Relaxed structures from a DFT study of AlCl3 adsorbed on TiN(111), with a full layer of O in the places of the next N, and H on one O in three

They can include metastable forms and reference structures, such as a clean host or a free molecule. Learned potentials proposed many of the starting structures, and made any amorphous part.

A slab (AlCl3H4N36O24Ti48), relaxed in rev-vdW-DF2 with the first 48 atoms held:
116
Lattice="10.362 0 0 -5.181 8.9737 0 0 0 31.0434" pbc="T T F"
O 1.727 0 5.007
O 6.908 0 5.007
O -0.863 1.496 5.007
O 4.317 1.496 5.007
O 1.727 2.991 5.007
O 6.908 2.991 5.007
O -0.863 4.487 5.007
O 4.317 4.487 5.007
O -3.454 5.982 5.007
O 1.727 5.982 5.007
O -0.863 7.479 5.007
O 4.317 7.479 5.007
Ti 3.454 0 5.958
Ti 8.635 0 5.958
Ti 0.863 1.496 5.958
Ti 6.045 1.496 5.958
Ti -1.727 2.991 5.958
Ti 3.454 2.991 5.958
Ti 0.863 4.487 5.958
Ti 6.045 4.487 5.958
Ti -1.727 5.982 5.958
Ti 3.454 5.982 5.958
Ti -4.317 7.479 5.958
Ti 0.863 7.479 5.958
N 0 0 7.18
N 5.181 0 7.18
N 2.591 1.496 7.18
N 7.772 1.496 7.18
N 0 2.991 7.18
N 5.181 2.991 7.18
N -2.591 4.487 7.18
N 2.591 4.487 7.18
N 0 5.982 7.18
N 5.181 5.982 7.18
N -2.591 7.479 7.18
N 2.591 7.479 7.18
Ti 1.727 0 8.401
Ti 6.908 0 8.401
Ti -0.863 1.496 8.401
Ti 4.317 1.496 8.401
Ti 1.727 2.991 8.401
Ti 6.908 2.991 8.401
Ti -0.863 4.487 8.401
Ti 4.317 4.487 8.401
Ti -3.454 5.982 8.401
Ti 1.727 5.982 8.401
Ti -0.863 7.479 8.401
Ti 4.317 7.479 8.401
N 0.861 1.498 9.63
N 6.046 1.501 9.629
N -1.724 2.994 9.628
N 3.457 2.989 9.631
N 0.861 4.482 9.628
N 6.04 4.486 9.628
N -1.73 5.988 9.628
N 3.451 5.985 9.627
N -4.315 7.481 9.63
N 0.87 7.48 9.629
N -1.727 8.97 9.626
N 3.455 8.972 9.628
Ti 5.181 0.002 10.85
Ti 2.593 4.485 10.848
Ti 7.768 4.485 10.849
Ti 0 5.983 10.843
Ti 0.001 0 10.851
Ti 2.584 1.489 10.857
Ti 7.779 1.494 10.857
Ti -0.001 2.987 10.875
Ti 5.182 2.994 10.867
Ti 5.177 5.991 10.858
Ti -2.594 7.485 10.875
Ti 2.6 7.482 10.877
N -0.859 1.501 12.084
N 4.324 1.505 12.085
N 1.717 2.993 12.078
N 6.894 2.993 12.086
N -0.858 4.478 12.081
N 4.324 4.475 12.086
N -3.449 5.988 12.078
N 1.731 5.99 12.08
N -0.874 7.479 12.08
N 4.309 7.48 12.085
N -3.45 8.966 12.085
N 1.73 8.965 12.078
Ti 8.644 0.052 13.25
Ti 0.906 1.464 13.248
Ti 5.993 7.461 13.246
Ti 3.493 0.064 13.279
Ti 6.095 1.431 13.278
Ti 3.375 2.984 13.276
Ti 8.562 2.994 13.273
Ti 0.901 4.553 13.283
Ti 6.079 4.563 13.284
Ti -1.688 5.922 13.276
Ti 3.49 5.918 13.273
Ti 0.791 7.478 13.275
O 2.586 1.487 14.292
O 7.778 1.494 14.291
O 2.589 4.482 14.284
O 7.769 4.485 14.283
O -0.001 5.98 14.281
O 5.176 5.987 14.292
O -0.001 8.973 14.282
O -0.001 3.004 14.362
O 5.18 2.989 14.412
O -2.58 7.468 14.361
O 2.577 7.469 14.361
O 10.361 -0.001 14.511
H -0.021 2.886 15.358
H 5.176 2.984 15.387
H -2.672 7.54 15.357
H 2.685 7.508 15.357
Al 5.18 8.971 16.332
Cl -0.152 2.004 17.129
Cl 3.517 7.838 17.128
Cl -3.37 8.098 17.128

A slab (AlCl3H4N36O24Ti48), relaxed in vdW-DF2 with the first 48 atoms held:
116
Lattice="10.6041 0 0 -5.3021 9.1834 0 0 0 31.7688" pbc="T T F"
O 1.768 0 5.124
O 7.069 0 5.124
O -0.883 1.531 5.124
O 4.418 1.531 5.124
O 1.768 3.061 5.124
O 7.069 3.061 5.124
O -0.883 4.592 5.124
O 4.418 4.592 5.124
O -3.535 6.122 5.124
O 1.768 6.122 5.124
O -0.883 7.653 5.124
O 4.418 7.653 5.124
Ti 3.534 0 6.098
Ti 8.837 0 6.098
Ti 0.883 1.531 6.098
Ti 6.186 1.531 6.098
Ti -1.768 3.061 6.098
Ti 3.534 3.061 6.098
Ti 0.883 4.592 6.098
Ti 6.186 4.592 6.098
Ti -1.768 6.122 6.098
Ti 3.534 6.122 6.098
Ti -4.418 7.653 6.098
Ti 0.883 7.653 6.098
N 0 0 7.348
N 5.302 0 7.348
N 2.651 1.531 7.348
N 7.953 1.531 7.348
N 0 3.061 7.348
N 5.302 3.061 7.348
N -2.651 4.592 7.348
N 2.651 4.592 7.348
N 0 6.122 7.348
N 5.302 6.122 7.348
N -2.651 7.653 7.348
N 2.651 7.653 7.348
Ti 1.768 0 8.597
Ti 7.069 0 8.597
Ti -0.883 1.531 8.597
Ti 4.418 1.531 8.597
Ti 1.768 3.061 8.597
Ti 7.069 3.061 8.597
Ti -0.883 4.592 8.597
Ti 4.418 4.592 8.597
Ti -3.535 6.122 8.597
Ti 1.768 6.122 8.597
Ti -0.883 7.653 8.597
Ti 4.418 7.653 8.597
N -1.768 9.179 9.85
N 0.881 1.533 9.854
N 6.187 1.537 9.853
N -1.763 3.064 9.851
N 3.538 3.058 9.855
N 0.881 4.585 9.851
N 6.18 4.591 9.852
N -1.771 6.128 9.851
N 3.532 6.126 9.851
N -4.415 7.656 9.854
N 0.891 7.655 9.852
N 3.535 9.18 9.852
Ti 0 0 11.094
Ti 5.3 0.003 11.091
Ti 2.642 1.522 11.105
Ti 7.963 1.528 11.105
Ti 0 3.056 11.137
Ti 5.304 3.065 11.124
Ti 2.655 4.592 11.089
Ti 7.951 4.587 11.09
Ti 0 6.122 11.085
Ti 5.297 6.133 11.107
Ti -2.656 7.661 11.136
Ti 2.663 7.66 11.139
N -0.877 1.532 12.368
N 4.423 1.539 12.366
N 1.76 3.063 12.359
N 7.057 3.063 12.368
N -0.879 4.584 12.359
N 4.424 4.581 12.368
N -3.531 6.127 12.359
N 1.772 6.128 12.358
N -0.893 7.654 12.359
N 4.412 7.658 12.37
N -3.534 9.176 12.37
N 1.77 9.177 12.36
Ti 3.583 0.077 13.595
Ti 8.858 0.059 13.566
Ti 0.926 1.485 13.563
Ti 6.247 1.456 13.593
Ti 3.441 3.052 13.59
Ti 8.75 3.068 13.587
Ti 0.927 4.67 13.593
Ti 6.225 4.683 13.6
Ti 3.576 6.045 13.587
Ti -1.72 6.052 13.585
Ti 6.123 7.644 13.56
Ti 0.799 7.653 13.584
O 2.65 1.522 14.599
O 7.96 1.533 14.598
O 2.648 4.587 14.591
O 7.951 4.593 14.59
O -0.001 6.12 14.587
O 5.294 6.124 14.599
O 0 9.182 14.59
O 0 3.082 14.672
O 5.301 3.059 14.725
O -2.634 7.639 14.671
O 2.631 7.641 14.671
O 10.603 0 14.855
H -0.019 2.993 15.659
H 5.297 3.055 15.697
H -2.702 7.695 15.658
H 2.713 7.667 15.659
Al 5.301 9.182 16.704
Cl -0.191 2.022 17.492
Cl 3.644 8.007 17.491
Cl -3.456 8.334 17.491
